Relaxed structures from a DFT study of Fe on W's site beside a vacancy of Se in free-standing monolayer 2H-WSe2

They can include metastable forms and reference structures, such as a clean host or a free molecule. Learned potentials proposed many of the starting structures, and made any amorphous part.

A slab (FeSe71W35, charge +1, net moment 5 μB), relaxed in r2SCAN+rVV10:
107
Lattice="19.7951 0 0 -9.8975 17.143 0 0 0 19" pbc="T T F"
Se 3.287 1.916 7.835
Se 16.501 1.917 7.834
Se -1.67 4.835 7.784
Se 1.67 4.833 7.79
Se -6.575 13.288 7.844
Se 6.58 13.293 7.842
Se 9.899 13.262 7.825
Se -8.194 16.111 7.777
Se 8.214 16.124 7.796
Se -4.925 16.174 7.834
Se 4.925 16.174 7.827
Se 6.59 1.919 7.874
Se 9.896 1.912 7.883
Se 13.202 1.921 7.875
Se 4.947 4.77 7.88
Se 8.246 4.759 7.891
Se 11.547 4.759 7.891
Se 14.846 4.774 7.878
Se -3.308 7.642 7.873
Se 0.001 7.648 7.873
Se 3.309 7.642 7.872
Se 6.598 7.61 7.883
Se 9.897 7.601 7.886
Se 13.196 7.611 7.883
Se 8.241 10.442 7.874
Se 11.555 10.441 7.873
Se -4.942 10.467 7.872
Se -1.647 10.491 7.871
Se 1.65 10.492 7.871
Se 4.945 10.468 7.872
Se -3.289 13.33 7.868
Se 0.001 13.344 7.871
Se 3.293 13.332 7.87
Se -1.647 16.201 7.877
Se 1.649 16.202 7.877
Se -0.002 1.746 8.28
Fe 9.926 16.633 9.371
W 6.58 0.006 9.53
W 9.898 0.01 9.545
W 13.219 0.005 9.53
W 4.922 2.858 9.53
W 14.871 2.864 9.53
W -1.684 3.035 9.46
W 1.677 3.028 9.463
W -3.282 5.735 9.537
W -0.001 5.707 9.512
W 3.282 5.737 9.538
W -4.952 8.574 9.548
W -1.656 8.59 9.536
W 1.658 8.59 9.536
W 4.952 8.574 9.547
W -3.3 11.431 9.54
W 0.001 11.442 9.54
W 3.303 11.431 9.539
W 6.592 11.415 9.535
W 9.899 11.4 9.528
W 13.204 11.41 9.536
W 8.251 14.218 9.487
W 11.548 14.221 9.487
W -4.952 14.283 9.52
W -1.648 14.292 9.538
W 1.65 14.293 9.538
W 4.958 14.29 9.519
W -6.578 17.124 9.476
W 6.566 17.128 9.476
W 8.241 2.853 9.552
W 11.551 2.853 9.552
W 6.591 5.713 9.553
W 9.897 5.706 9.558
W 13.203 5.714 9.552
W 8.248 8.553 9.551
W 11.547 8.553 9.551
Se 3.186 1.898 11.148
Se 16.604 1.899 11.147
Se -8.291 16.217 11.09
Se 8.31 16.234 11.072
Se 6.566 1.906 11.203
Se 9.896 1.904 11.219
Se 13.228 1.907 11.202
Se -1.627 4.791 11.222
Se 1.626 4.792 11.22
Se 4.927 4.758 11.201
Se 8.24 4.755 11.22
Se 11.553 4.755 11.22
Se 14.866 4.761 11.202
Se -3.296 7.632 11.209
Se 0.001 7.624 11.183
Se 3.297 7.633 11.21
Se 6.594 7.614 11.22
Se 9.897 7.609 11.223
Se 13.201 7.615 11.22
Se -4.946 10.479 11.212
Se -1.647 10.489 11.207
Se 1.65 10.489 11.207
Se 4.948 10.48 11.212
Se 8.246 10.465 11.204
Se 11.55 10.464 11.206
Se -6.605 13.329 11.187
Se -3.305 13.342 11.198
Se 0.001 13.346 11.207
Se 3.309 13.343 11.196
Se 6.609 13.334 11.188
Se 9.9 13.309 11.176
Se -4.971 16.19 11.184
Se -1.662 16.2 11.201
Se 1.664 16.201 11.2
Se 4.973 16.19 11.189

A slab (FeSe71W35, charge +1, net moment 3 μB), relaxed in HSE06:
107
Lattice="19.7233 0 0 -9.8616 17.0809 0 0 0 19" pbc="T T F"
Se 3.319 1.926 7.803
Se 16.423 1.905 7.808
Se -1.667 4.787 7.793
Se 1.67 4.767 7.809
Se -6.538 13.248 7.828
Se 6.535 13.24 7.833
Se -8.179 16.078 7.802
Se -4.913 16.126 7.837
Se 4.894 16.113 7.831
Se 8.146 16.056 7.793
Se 6.584 1.912 7.862
Se 9.862 1.906 7.872
Se 13.145 1.91 7.858
Se 11.505 4.75 7.878
Se 4.942 4.758 7.872
Se 8.223 4.75 7.878
Se 14.789 4.755 7.869
Se -3.293 7.6 7.869
Se 0.003 7.595 7.868
Se 3.295 7.597 7.866
Se 6.579 7.592 7.877
Se 9.863 7.588 7.882
Se 13.148 7.591 7.875
Se -4.927 10.429 7.874
Se -1.643 10.438 7.866
Se 1.641 10.437 7.866
Se 4.925 10.425 7.873
Se 8.216 10.425 7.869
Se 11.508 10.425 7.869
Se -3.277 13.28 7.863
Se -0.003 13.284 7.866
Se 3.271 13.274 7.861
Se 9.866 13.267 7.855
Se -1.64 16.137 7.861
Se 1.633 16.135 7.862
Se -0.002 1.749 8.135
W 1.697 2.912 9.447
W -1.675 2.952 9.434
Fe 9.848 16.685 9.371
W 3.31 0.05 9.466
W 6.572 0.005 9.516
W 9.859 0.005 9.529
W 13.149 0.005 9.514
W 16.399 0.001 9.468
W 11.511 2.848 9.535
W 14.806 2.847 9.512
W 4.925 2.85 9.517
W 8.218 2.851 9.536
W -3.272 5.696 9.528
W 0.002 5.662 9.504
W 3.276 5.7 9.528
W 6.58 5.699 9.54
W 9.864 5.692 9.544
W 13.152 5.697 9.538
W -1.646 8.541 9.528
W 1.651 8.54 9.527
W 4.931 8.533 9.539
W 8.217 8.54 9.542
W 11.51 8.539 9.541
W 14.791 8.536 9.538
W -6.574 11.387 9.529
W -3.283 11.386 9.531
W -0.002 11.386 9.53
W 3.281 11.383 9.531
W 6.572 11.379 9.53
W 9.862 11.377 9.524
W -8.152 14.211 9.487
W -4.937 14.226 9.512
W -1.643 14.241 9.526
W 1.64 14.237 9.526
W 4.925 14.223 9.511
W 8.158 14.205 9.487
Se 16.518 1.901 11.138
Se 9.866 13.312 11.141
Se -8.268 16.184 11.064
Se 8.23 16.17 11.076
Se 3.229 1.913 11.165
Se 6.562 1.898 11.186
Se 9.864 1.899 11.196
Se 13.169 1.898 11.184
Se -1.615 4.73 11.189
Se 1.626 4.72 11.18
Se 4.925 4.744 11.186
Se 8.218 4.744 11.205
Se 11.512 4.742 11.202
Se 14.806 4.738 11.184
Se -3.281 7.588 11.195
Se 0.003 7.57 11.171
Se 3.282 7.587 11.198
Se 6.575 7.592 11.207
Se 9.864 7.592 11.204
Se 13.152 7.59 11.206
Se -4.928 10.44 11.194
Se -1.642 10.436 11.195
Se 1.64 10.435 11.194
Se 4.926 10.436 11.195
Se 8.221 10.443 11.198
Se 11.504 10.444 11.196
Se -6.562 13.287 11.193
Se -3.29 13.293 11.184
Se -0.002 13.289 11.189
Se 3.284 13.287 11.186
Se 6.56 13.281 11.19
Se -4.955 16.145 11.159
Se -1.652 16.139 11.188
Se 1.647 16.137 11.185
Se 4.933 16.132 11.164

A slab (FeSe71W35, charge +1, net moment 5 μB), relaxed in HSE06:
107
Lattice="19.7233 0 0 -9.8616 17.0809 0 0 0 19" pbc="T T F"
Se 3.275 1.892 7.843
Se 16.448 1.892 7.843
Se -1.671 4.837 7.781
Se 1.671 4.838 7.781
Se 9.862 13.207 7.831
Se -8.162 16.054 7.805
Se -4.893 16.105 7.83
Se 4.894 16.105 7.83
Se 8.164 16.056 7.806
Se 6.568 1.909 7.873
Se 9.862 1.903 7.881
Se 13.156 1.91 7.873
Se 8.217 4.741 7.891
Se 11.506 4.741 7.891
Se 4.93 4.754 7.876
Se 14.793 4.754 7.876
Se -3.299 7.618 7.876
Se 0 7.629 7.874
Se 3.299 7.618 7.876
Se 6.575 7.583 7.886
Se 9.862 7.573 7.888
Se 13.148 7.583 7.886
Se -4.926 10.429 7.877
Se 4.927 10.429 7.877
Se 8.211 10.403 7.881
Se 11.513 10.403 7.881
Se -1.643 10.453 7.876
Se 1.643 10.453 7.876
Se -6.556 13.241 7.855
Se 6.557 13.241 7.855
Se -3.278 13.277 7.874
Se 0.001 13.292 7.875
Se 3.279 13.278 7.874
Se -1.639 16.138 7.878
Se 1.64 16.138 7.878
Se 0 1.8 8.199
W -1.666 3.043 9.446
W 1.665 3.044 9.446
Fe 9.863 16.582 9.389
W 6.559 0.002 9.528
W 9.862 0.01 9.542
W 13.166 0.002 9.528
W 8.213 2.84 9.546
W 11.511 2.84 9.546
W 4.907 2.852 9.524
W 14.816 2.853 9.524
W -3.275 5.716 9.535
W 0 5.697 9.51
W 3.274 5.716 9.535
W 6.566 5.69 9.549
W 13.157 5.69 9.549
W 4.935 8.544 9.548
W 14.788 8.544 9.548
W -1.65 8.559 9.537
W 1.65 8.559 9.537
W -3.289 11.386 9.542
W 0 11.399 9.541
W 3.289 11.386 9.542
W 6.566 11.367 9.539
W 9.862 11.356 9.534
W 13.158 11.367 9.54
W -4.93 14.234 9.523
W -1.642 14.237 9.538
W 1.643 14.237 9.538
W 4.931 14.234 9.523
W 8.231 14.154 9.498
W 11.493 14.154 9.498
W -6.528 17.037 9.48
W 6.528 17.037 9.48
W 9.861 5.684 9.554
W 8.218 8.519 9.551
W 11.505 8.519 9.551
Se 3.175 1.89 11.127
Se 16.548 1.89 11.127
Se -8.246 16.153 11.087
Se 8.249 16.155 11.087
Se 6.543 1.899 11.194
Se 9.862 1.897 11.211
Se 13.181 1.899 11.194
Se 4.91 4.739 11.195
Se 8.211 4.735 11.212
Se 11.512 4.735 11.212
Se 14.812 4.74 11.196
Se -1.623 4.782 11.217
Se 1.623 4.783 11.217
Se -3.286 7.605 11.206
Se 0 7.6 11.182
Se 3.286 7.605 11.205
Se 6.57 7.582 11.216
Se 9.861 7.577 11.219
Se 13.153 7.583 11.216
Se -4.928 10.439 11.212
Se -1.642 10.449 11.206
Se 1.642 10.449 11.206
Se 4.929 10.439 11.212
Se 8.215 10.421 11.204
Se 11.509 10.421 11.205
Se 9.862 13.25 11.19
Se -6.579 13.277 11.187
Se -3.291 13.289 11.197
Se 0.001 13.295 11.205
Se 3.293 13.289 11.196
Se 6.58 13.278 11.188
Se -4.935 16.125 11.192
Se -1.652 16.14 11.195
Se 1.653 16.14 11.195
Se 4.936 16.125 11.192

A slab (FeSe71W35, charge +1, net moment 1 μB), relaxed in HSE06:
107
Lattice="19.7233 0 0 -9.8616 17.0809 0 0 0 19" pbc="T T F"
Se 3.292 1.924 7.816
Se 16.43 1.924 7.816
Se -1.666 4.774 7.791
Se 1.665 4.774 7.791
Se -6.541 13.246 7.83
Se 6.54 13.246 7.831
Se 9.861 13.256 7.842
Se -8.173 16.073 7.787
Se -4.904 16.12 7.828
Se 4.903 16.12 7.828
Se 8.173 16.073 7.787
Se 6.578 1.909 7.866
Se 9.861 1.906 7.882
Se 13.145 1.909 7.866
Se 8.219 4.747 7.889
Se 11.503 4.747 7.889
Se 4.939 4.752 7.873
Se 14.784 4.752 7.873
Se -3.295 7.594 7.869
Se 0 7.602 7.858
Se 3.295 7.594 7.869
Se 6.577 7.587 7.882
Se 9.861 7.584 7.89
Se 13.146 7.587 7.882
Se -4.927 10.425 7.875
Se -1.643 10.44 7.866
Se 1.643 10.439 7.866
Se 4.926 10.425 7.875
Se 8.214 10.42 7.873
Se 11.509 10.42 7.873
Se -3.276 13.278 7.864
Se 0 13.285 7.868
Se 3.276 13.278 7.864
Se -1.637 16.137 7.868
Se 1.637 16.137 7.868
Se 0 1.773 8.001
Fe 9.861 16.768 9.332
W -1.621 2.928 9.425
W 1.62 2.929 9.424
W 3.311 0.017 9.459
W 6.566 0.004 9.519
W 9.861 0.004 9.536
W 13.156 0.004 9.519
W 16.411 0.017 9.459
W 4.916 2.848 9.518
W 8.212 2.846 9.545
W 11.511 2.846 9.545
W 14.807 2.848 9.518
W -3.269 5.687 9.526
W 0 5.663 9.489
W 3.269 5.687 9.526
W 6.571 5.696 9.547
W 13.152 5.696 9.547
W -1.648 8.54 9.525
W 1.647 8.54 9.525
W 4.931 8.532 9.542
W 8.215 8.536 9.548
W 11.508 8.536 9.548
W 14.792 8.532 9.542
W -6.572 11.383 9.531
W -3.284 11.384 9.532
W 0 11.385 9.53
W 3.284 11.384 9.532
W 6.572 11.383 9.531
W 9.861 11.377 9.524
W -8.176 14.202 9.477
W -4.936 14.232 9.51
W -1.643 14.237 9.529
W 1.642 14.237 9.529
W 4.935 14.231 9.51
W 8.175 14.202 9.478
W 9.861 5.69 9.554
Se -8.283 16.201 11.046
Se 8.282 16.2 11.046
Se 3.181 1.909 11.129
Se 16.542 1.909 11.129
Se 9.861 13.309 11.144
Se 6.548 1.894 11.192
Se 9.861 1.896 11.205
Se 13.175 1.894 11.192
Se -1.602 4.714 11.174
Se 1.601 4.714 11.174
Se 4.913 4.735 11.191
Se 8.211 4.74 11.212
Se 11.511 4.74 11.212
Se 14.81 4.735 11.191
Se -3.277 7.58 11.194
Se 0 7.565 11.166
Se 3.276 7.58 11.194
Se 6.569 7.59 11.213
Se 9.861 7.59 11.213
Se 13.153 7.59 11.213
Se -4.928 10.438 11.197
Se -1.641 10.434 11.193
Se 1.641 10.434 11.194
Se 4.927 10.438 11.197
Se 8.219 10.444 11.198
Se 11.504 10.444 11.198
Se -6.572 13.294 11.186
Se -3.293 13.292 11.185
Se 0 13.287 11.192
Se 3.292 13.291 11.185
Se 6.571 13.294 11.186
Se -4.957 16.141 11.163
Se -1.654 16.136 11.19
Se 1.653 16.136 11.19
Se 4.956 16.141 11.163

A slab (FeSe71W35), relaxed in HSE06:
107
Lattice="19.7233 0 0 -9.8616 17.0809 0 0 0 19" pbc="T T F"
Se 3.251 1.922 7.832
Se 16.471 1.921 7.832
Se -1.649 4.743 7.801
Se 1.65 4.744 7.801
Se 0 7.609 7.843
Se -6.568 13.273 7.842
Se 6.567 13.273 7.842
Se 9.861 13.261 7.826
Se -8.233 16.12 7.788
Se -4.926 16.133 7.836
Se 4.926 16.132 7.836
Se 8.233 16.119 7.789
Se -0.001 1.733 7.868
Se 6.565 1.908 7.867
Se 9.861 1.908 7.886
Se 13.158 1.908 7.867
Se 4.93 4.744 7.874
Se 8.216 4.746 7.892
Se 11.507 4.746 7.892
Se 14.793 4.743 7.874
Se -3.291 7.583 7.869
Se 3.292 7.584 7.869
Se 6.575 7.587 7.885
Se 9.862 7.584 7.892
Se 13.148 7.586 7.885
Se -4.932 10.431 7.874
Se -1.646 10.443 7.863
Se 1.646 10.444 7.863
Se 4.932 10.431 7.874
Se 8.216 10.426 7.874
Se 11.507 10.426 7.874
Se -3.285 13.285 7.861
Se 0 13.291 7.867
Se 3.285 13.285 7.861
Se -1.643 16.141 7.869
Se 1.643 16.141 7.869
Fe 9.862 16.904 9.278
W -1.516 2.881 9.425
W 1.514 2.883 9.424
W 3.26 0.006 9.462
W 6.558 0.007 9.519
W 9.861 0.004 9.536
W 13.164 0.007 9.519
W 16.463 0.007 9.463
W 4.901 2.845 9.517
W 8.204 2.843 9.546
W 11.519 2.843 9.546
W 14.822 2.844 9.518
W -3.26 5.67 9.521
W 0 5.679 9.475
W 3.26 5.67 9.521
W 6.563 5.692 9.547
W 13.16 5.692 9.547
W -4.927 8.534 9.539
W -1.643 8.539 9.518
W 1.643 8.539 9.518
W 4.927 8.534 9.539
W 8.216 8.539 9.548
W 11.508 8.539 9.548
W -6.578 11.393 9.528
W -3.289 11.39 9.527
W 0 11.389 9.525
W 3.288 11.39 9.528
W 6.578 11.394 9.528
W 9.862 11.392 9.523
W -8.228 14.25 9.469
W -4.941 14.241 9.507
W -1.648 14.239 9.526
W 1.647 14.239 9.526
W 4.941 14.241 9.508
W 8.228 14.25 9.469
W 9.862 5.69 9.555
Se -8.349 16.26 11.003
Se 8.349 16.261 11.003
Se 3.14 1.914 11.114
Se 16.582 1.913 11.116
Se 6.534 1.892 11.192
Se 9.861 1.896 11.202
Se 13.188 1.893 11.193
Se -1.568 4.689 11.164
Se 1.568 4.689 11.164
Se 4.9 4.728 11.19
Se 8.207 4.739 11.21
Se 11.516 4.739 11.21
Se 14.824 4.728 11.19
Se -3.268 7.57 11.185
Se 0 7.568 11.16
Se 3.268 7.57 11.185
Se 6.565 7.591 11.208
Se 9.862 7.593 11.212
Se 13.158 7.591 11.208
Se -4.931 10.445 11.191
Se -1.643 10.435 11.184
Se 1.643 10.435 11.184
Se 4.931 10.445 11.192
Se 8.22 10.453 11.195
Se 11.504 10.453 11.195
Se -6.601 13.321 11.165
Se -3.301 13.296 11.181
Se 0 13.289 11.186
Se 3.301 13.296 11.181
Se 6.601 13.321 11.166
Se 9.862 13.324 11.153
Se -4.974 16.148 11.155
Se -1.659 16.138 11.186
Se 1.658 16.138 11.187
Se 4.974 16.148 11.155

A slab (FeSe71W35, net moment 2 μB), relaxed in HSE06:
107
Lattice="19.7233 0 0 -9.8616 17.0809 0 0 0 19" pbc="T T F"
Se -0.001 1.906 7.762
Se 3.255 1.916 7.834
Se 16.466 1.916 7.832
Se -1.665 4.793 7.788
Se 1.664 4.792 7.788
Se 0 7.636 7.848
Se -8.278 16.105 7.85
Se -4.937 16.124 7.85
Se 4.937 16.124 7.85
Se 6.563 1.904 7.883
Se 9.861 1.904 7.901
Se 13.159 1.904 7.882
Se 4.933 4.747 7.881
Se 8.216 4.741 7.909
Se 11.506 4.741 7.909
Se 14.789 4.748 7.88
Se -3.298 7.604 7.879
Se 3.298 7.603 7.88
Se 6.575 7.584 7.905
Se 9.861 7.577 7.914
Se 13.147 7.584 7.904
Se -4.938 10.437 7.896
Se 4.938 10.437 7.897
Se 8.215 10.412 7.908
Se 11.508 10.412 7.907
Se -1.649 10.457 7.881
Se 1.649 10.457 7.881
Se 9.862 13.215 7.864
Se -6.583 13.272 7.872
Se -3.294 13.29 7.888
Se 0 13.297 7.885
Se 3.294 13.289 7.888
Se 6.582 13.272 7.872
Se -1.648 16.141 7.889
Se 1.647 16.141 7.889
Se 8.28 16.106 7.853
Fe 0.004 0.074 9.393
W -1.521 2.919 9.394
W 1.519 2.919 9.395
W 3.26 -0.001 9.477
W 6.546 0.004 9.537
W 13.177 0.004 9.536
W 16.462 0 9.477
W 4.894 2.848 9.524
W 14.828 2.848 9.523
W -3.268 5.687 9.525
W 0 5.699 9.468
W 3.267 5.687 9.526
W -1.644 8.55 9.53
W 1.644 8.55 9.531
W 0 11.398 9.544
W -4.952 14.246 9.536
W -1.649 14.241 9.547
W 1.649 14.241 9.547
W 4.952 14.246 9.536
W 8.257 14.176 9.525
W 11.467 14.176 9.527
W 9.861 0.005 9.553
W 8.204 2.839 9.561
W 11.519 2.839 9.561
W 6.561 5.686 9.562
W 9.861 5.682 9.574
W 13.162 5.687 9.562
W -4.928 8.538 9.558
W 4.928 8.538 9.559
W 8.214 8.523 9.574
W 11.509 8.523 9.574
W -6.575 11.389 9.559
W -3.292 11.392 9.55
W 3.292 11.392 9.55
W 6.575 11.389 9.56
W 9.862 11.362 9.564
Se 3.12 1.919 11.108
Se 16.602 1.92 11.108
Se -8.341 16.225 11.055
Se 8.343 16.229 11.052
Se 6.524 1.895 11.203
Se 9.861 1.894 11.219
Se 13.198 1.895 11.203
Se -1.57 4.703 11.152
Se 1.569 4.703 11.153
Se 4.893 4.727 11.201
Se 8.204 4.732 11.227
Se 11.519 4.732 11.226
Se 14.83 4.728 11.201
Se -3.266 7.577 11.199
Se 0 7.574 11.168
Se 3.266 7.576 11.2
Se 6.559 7.579 11.229
Se 9.862 7.578 11.238
Se 13.164 7.58 11.229
Se -4.928 10.441 11.218
Se -1.642 10.44 11.203
Se 1.642 10.44 11.203
Se 4.928 10.441 11.219
Se 8.21 10.427 11.227
Se 11.513 10.427 11.227
Se -6.592 13.305 11.21
Se -3.303 13.3 11.202
Se 0 13.294 11.207
Se 3.303 13.3 11.202
Se 6.593 13.307 11.21
Se 9.862 13.26 11.224
Se -1.663 16.141 11.203
Se 1.663 16.141 11.203
Se -4.986 16.153 11.183
Se 4.986 16.154 11.182

A slab (FeSe71W35, net moment 4 μB), relaxed in HSE06:
107
Lattice="19.7233 0 0 -9.8616 17.0809 0 0 0 19" pbc="T T F"
Se 3.299 1.911 7.805
Se 16.427 1.908 7.807
Se -1.671 4.804 7.788
Se 1.672 4.803 7.789
Se -6.554 13.249 7.842
Se 6.551 13.247 7.843
Se -8.197 16.061 7.801
Se -4.922 16.118 7.842
Se 4.922 16.117 7.843
Se 8.198 16.057 7.806
Se 6.574 1.905 7.868
Se 9.862 1.902 7.882
Se 13.15 1.905 7.867
Se 8.219 4.743 7.887
Se 11.505 4.743 7.886
Se 4.935 4.753 7.873
Se 14.789 4.752 7.873
Se -3.296 7.61 7.868
Se 0 7.616 7.862
Se 3.296 7.61 7.868
Se 6.575 7.587 7.884
Se 9.862 7.58 7.891
Se 13.148 7.586 7.883
Se -4.929 10.431 7.879
Se -1.643 10.449 7.87
Se 1.643 10.449 7.871
Se 4.928 10.431 7.88
Se 8.213 10.413 7.88
Se 11.51 10.413 7.88
Se 9.862 13.231 7.855
Se -3.281 13.281 7.87
Se 0 13.291 7.874
Se 3.281 13.281 7.871
Se -1.643 16.136 7.872
Se 1.642 16.136 7.872
Se 0 1.81 8.073
W -1.665 2.954 9.417
W 1.667 2.951 9.418
Fe 9.855 16.755 9.392
W 3.29 0.016 9.467
W 6.562 0.001 9.523
W 9.861 0.002 9.537
W 13.161 0.001 9.523
W 16.434 0.011 9.47
W 4.909 2.844 9.515
W 8.211 2.844 9.542
W 11.513 2.843 9.542
W 14.815 2.844 9.514
W -3.272 5.709 9.524
W 0 5.684 9.493
W 3.272 5.709 9.524
W 6.571 5.692 9.544
W 13.153 5.692 9.544
W -4.93 8.538 9.543
W 4.93 8.537 9.544
W 8.214 8.528 9.55
W 11.509 8.528 9.55
W -1.648 8.55 9.528
W 1.648 8.55 9.528
W -6.57 11.38 9.538
W -3.285 11.388 9.537
W 0 11.393 9.535
W 3.285 11.388 9.538
W 6.57 11.38 9.539
W 9.861 11.36 9.535
W -4.94 14.227 9.519
W -1.645 14.239 9.533
W 1.645 14.239 9.534
W 4.938 14.226 9.52
W 8.195 14.172 9.497
W 11.528 14.173 9.499
W 9.862 5.684 9.552
Se 3.187 1.907 11.138
Se 16.538 1.907 11.137
Se -8.282 16.168 11.074
Se 8.273 16.166 11.084
Se 6.544 1.896 11.188
Se 9.862 1.895 11.202
Se 13.18 1.895 11.188
Se -1.614 4.737 11.173
Se 1.615 4.736 11.172
Se 4.909 4.736 11.184
Se 8.21 4.736 11.209
Se 11.513 4.736 11.208
Se 14.814 4.736 11.184
Se -3.278 7.592 11.197
Se 0 7.579 11.169
Se 3.278 7.592 11.198
Se 6.567 7.584 11.211
Se 9.862 7.582 11.212
Se 13.156 7.584 11.211
Se -4.927 10.439 11.202
Se -1.641 10.441 11.197
Se 1.641 10.441 11.198
Se 4.927 10.438 11.202
Se 8.215 10.429 11.205
Se 11.509 10.43 11.204
Se -6.572 13.284 11.197
Se -3.294 13.293 11.191
Se 0 13.293 11.196
Se 3.293 13.293 11.192
Se 6.573 13.284 11.198
Se 9.861 13.272 11.17
Se -4.968 16.142 11.165
Se -1.657 16.139 11.192
Se 1.656 16.139 11.192
Se 4.965 16.141 11.166

A slab (FeSe71W35, net moment 2 μB), relaxed in HSE06:
107
Lattice="19.7233 0 0 -9.8616 17.0809 0 0 0 19" pbc="T T F"
Se -0.001 1.842 7.778
Se 3.271 1.915 7.838
Se 16.45 1.915 7.837
Se -1.661 4.762 7.791
Se 1.659 4.763 7.791
Se -0.001 7.614 7.846
Se -8.172 16.096 7.797
Se -4.902 16.128 7.847
Se 4.899 16.127 7.847
Se 8.169 16.096 7.796
Se 6.573 1.909 7.876
Se 9.861 1.909 7.894
Se 13.149 1.909 7.876
Se 4.937 4.749 7.876
Se 8.218 4.75 7.9
Se 11.503 4.749 7.9
Se 14.784 4.749 7.876
Se -3.295 7.59 7.874
Se 3.293 7.59 7.874
Se 6.576 7.592 7.894
Se 9.861 7.591 7.903
Se 13.145 7.591 7.894
Se -4.929 10.43 7.886
Se -1.646 10.444 7.873
Se 1.644 10.444 7.873
Se 4.926 10.43 7.886
Se 8.215 10.433 7.889
Se 11.506 10.433 7.889
Se -6.547 13.26 7.855
Se -3.279 13.282 7.876
Se -0.001 13.288 7.878
Se 3.276 13.282 7.876
Se 6.545 13.259 7.855
Se 9.861 13.287 7.863
Se -1.636 16.138 7.878
Se 1.634 16.138 7.879
Fe -0.001 0.052 9.389
W -1.525 2.891 9.406
W 1.523 2.891 9.405
W 3.304 0.004 9.481
W 6.574 0.005 9.531
W 9.86 0.006 9.547
W 13.147 0.005 9.531
W 16.417 0.003 9.48
W 4.907 2.853 9.522
W 14.814 2.853 9.522
W -3.268 5.675 9.521
W -0.001 5.679 9.47
W 3.266 5.676 9.521
W -4.927 8.533 9.549
W -1.644 8.538 9.525
W 1.641 8.538 9.525
W 4.925 8.533 9.549
W -6.57 11.388 9.544
W -3.284 11.387 9.541
W -0.001 11.387 9.537
W 3.282 11.387 9.541
W 6.568 11.388 9.544
W 9.861 11.396 9.539
W -8.182 14.231 9.496
W -4.929 14.238 9.525
W -1.642 14.238 9.54
W 1.64 14.238 9.54
W 4.927 14.238 9.525
W 8.18 14.231 9.496
W 8.208 2.848 9.555
W 11.514 2.848 9.555
W 6.565 5.696 9.554
W 9.861 5.695 9.564
W 13.156 5.695 9.554
W 8.214 8.543 9.559
W 11.507 8.543 9.559
Se 3.148 1.916 11.114
Se 16.573 1.915 11.114
Se -8.25 16.213 11.091
Se 8.248 16.212 11.09
Se 6.538 1.898 11.2
Se 9.861 1.9 11.213
Se 13.183 1.898 11.2
Se -1.573 4.685 11.153
Se 1.571 4.686 11.154
Se 4.901 4.734 11.197
Se 8.207 4.743 11.219
Se 11.514 4.743 11.219
Se 14.821 4.733 11.197
Se -3.268 7.568 11.192
Se -0.001 7.56 11.164
Se 3.265 7.568 11.192
Se 6.564 7.591 11.218
Se 9.861 7.596 11.222
Se 13.157 7.591 11.218
Se -4.925 10.437 11.206
Se -1.641 10.429 11.196
Se 1.639 10.429 11.196
Se 4.923 10.437 11.206
Se 8.218 10.454 11.21
Se 11.503 10.454 11.21
Se -6.573 13.302 11.194
Se -3.291 13.292 11.196
Se -0.001 13.285 11.201
Se 3.288 13.292 11.196
Se 6.57 13.302 11.194
Se 9.86 13.335 11.159
Se -4.944 16.149 11.176
Se -1.651 16.137 11.201
Se 1.648 16.137 11.201
Se 4.941 16.148 11.176

A slab (FeSe71W35, charge -1, net moment 3 μB), relaxed in r2SCAN+rVV10:
107
Lattice="19.7951 0 0 -9.8975 17.143 0 0 0 19" pbc="T T F"
Se 0 1.91 7.739
Se -1.668 4.793 7.814
Se 1.666 4.791 7.815
Se -8.255 16.165 7.828
Se 8.257 16.167 7.831
Se 3.268 1.915 7.859
Se 6.588 1.91 7.905
Se 9.897 1.91 7.924
Se 13.206 1.91 7.905
Se 16.527 1.916 7.859
Se 4.95 4.761 7.902
Se 8.246 4.76 7.931
Se 11.548 4.76 7.931
Se 14.844 4.762 7.902
Se -3.308 7.625 7.9
Se 3.306 7.625 7.9
Se 6.599 7.614 7.925
Se 9.897 7.611 7.933
Se 13.195 7.614 7.925
Se 0 7.652 7.87
Se -4.951 10.473 7.915
Se -1.653 10.488 7.902
Se 1.653 10.488 7.903
Se 4.951 10.473 7.915
Se 8.245 10.461 7.924
Se 11.549 10.461 7.924
Se -6.6 13.32 7.892
Se -3.3 13.333 7.907
Se 0 13.34 7.907
Se 3.3 13.333 7.907
Se 6.6 13.321 7.893
Se 9.897 13.296 7.878
Se -4.94 16.184 7.874
Se -1.648 16.195 7.91
Se 1.648 16.195 7.91
Se 4.94 16.185 7.874
Fe 0.001 0.212 9.426
W -1.511 2.903 9.42
W 1.511 2.901 9.422
W 4.913 2.857 9.55
W 14.881 2.857 9.55
W -3.28 5.703 9.548
W -0.001 5.712 9.494
W 3.279 5.702 9.549
W 8.276 14.256 9.535
W 11.519 14.257 9.534
W -6.617 17.132 9.5
W 6.616 17.133 9.501
W 6.585 0.002 9.563
W 9.897 0.002 9.579
W 13.21 0.002 9.563
W 8.234 2.85 9.586
W 11.56 2.85 9.586
W 6.584 5.708 9.585
W 9.897 5.708 9.597
W 13.21 5.708 9.585
W -4.943 8.568 9.581
W -1.649 8.574 9.555
W 1.648 8.573 9.555
W 4.942 8.568 9.581
W 8.244 8.563 9.594
W 11.55 8.563 9.594
W -6.593 11.43 9.579
W -3.301 11.43 9.573
W 0 11.433 9.568
W 3.3 11.43 9.574
W 6.592 11.431 9.579
W 9.897 11.424 9.579
W -4.959 14.293 9.557
W -1.652 14.288 9.572
W 1.651 14.288 9.572
W 4.959 14.294 9.557
Se 3.135 1.913 11.134
Se 16.661 1.915 11.134
Se -8.344 16.29 11.091
Se 8.344 16.292 11.09
Se 6.55 1.901 11.232
Se 9.897 1.902 11.247
Se 13.245 1.901 11.232
Se -1.577 4.704 11.176
Se 1.576 4.703 11.176
Se 4.91 4.743 11.228
Se 14.884 4.744 11.228
Se -3.278 7.599 11.226
Se 0 7.593 11.197
Se 3.277 7.598 11.226
Se -4.945 10.478 11.244
Se -1.647 10.472 11.23
Se 1.647 10.472 11.23
Se 4.944 10.478 11.244
Se 8.243 10.479 11.247
Se 11.551 10.479 11.247
Se -3.312 13.343 11.23
Se 0 13.336 11.236
Se 3.312 13.343 11.23
Se 9.898 13.342 11.231
Se -6.618 13.358 11.224
Se 6.618 13.359 11.225
Se -4.989 16.21 11.206
Se -1.664 16.195 11.234
Se 1.663 16.195 11.234
Se 4.989 16.211 11.206
Se 8.234 4.752 11.253
Se 11.56 4.753 11.253
Se 6.584 7.612 11.252
Se 9.897 7.614 11.261
Se 13.21 7.612 11.252
